LiCuInAlTe3S (P1)

This crystal was derived from Cu2InAlTe4 (I-4; itself a constructed crystal) by replacing 50% of the Cu by Li in an ordered pattern, then replacing 25% of the Te by S in an ordered pattern.

How was it computed?
Our DFT code relaxed the cell in HSE06, with our DFT code's soft PAW datasets, plane waves to 420 eV, Gaussian smearing of 0.02 eV, and energies, forces and stresses corrected to twice the k-points along each axis by r2SCAN's change. A copy was also relaxed with r2SCAN (our DFT code).

Computing times, on virtual CPUs of a shared AMD EPYC server
Method | k-points | One run
HSE06 (our DFT code) | 3×3×3 | 1.7 min on 1 CPU
r2SCAN (our DFT code) | 6×6×6 | 3.6 min on 1 CPU
One run is the wall time to compute the 8-atom cell from scratch, at fixed geometry with those k-points, plus any analysis of its bands, orbitals and charges, which differs between methods. Semilocal runs correct the energies, forces and stresses of HSE06 (our DFT code) for a coarse k-mesh, and a single run's time leaves them out.

Spin-orbit coupling is left out of the properties listed below, though the crystal holds Te. The formation energy's elemental references include the S8 molecule. The HSE06 k-mesh is coarse, which can put its gap about 0.05 eV off.

Where are the atoms?
data_LiCuInAlTe3S
_symmetry_space_group_name_H-M 'P1'
_symmetry_Int_Tables_number 1
_cell_length_a 6.006
_cell_length_b 6.082
_cell_length_c 7.321
_cell_angle_alpha 114.41
_cell_angle_beta 112.79
_cell_angle_gamma 90.93
loop_
_atom_site_label
_atom_site_fract_x
_atom_site_fract_y
_atom_site_fract_z
Al1 0.2593 0.7661 0.4868
Li1 0.0487 0.9882 0.0328
Cu1 0.7118 0.2217 0.4805
In1 0.4884 0.5193 0.0064
S1 0.3801 0.8765 0.2709
Te1 0.6274 0.6341 0.7311
Te2 0.8864 0.382 0.2604
Te3 0.098 0.112 0.7311

What does the calculation predict?
Property | Method and value
Band gap (eV) | HSE06 gives 2.14, r2SCAN gives 1.51
Formation energy (eV/atom) | HSE06 gives −0.713, r2SCAN gives −0.693
Volume per atom (Å³) | HSE06 gives 27.44, r2SCAN gives 27.34

In HSE06 the gap is direct. vdW-DF2 typically makes a semiconductor's gap 1.0 eV too narrow. VdW-DF2 in the program VASP disagrees on the band gap, giving 0.69 eV. The machine-learned potential PET-OMAD-S+D3(BJ) disagrees on the formation energy, giving −0.485 eV/atom.

What is known of its stability?
At 0 K, HSE06 finds no imaginary vibration at the zone centre. Its HSE06 energy of mixing from LiCuInAlTe4 and LiCuInAlS4 in the I-4 structure is +21 meV/atom.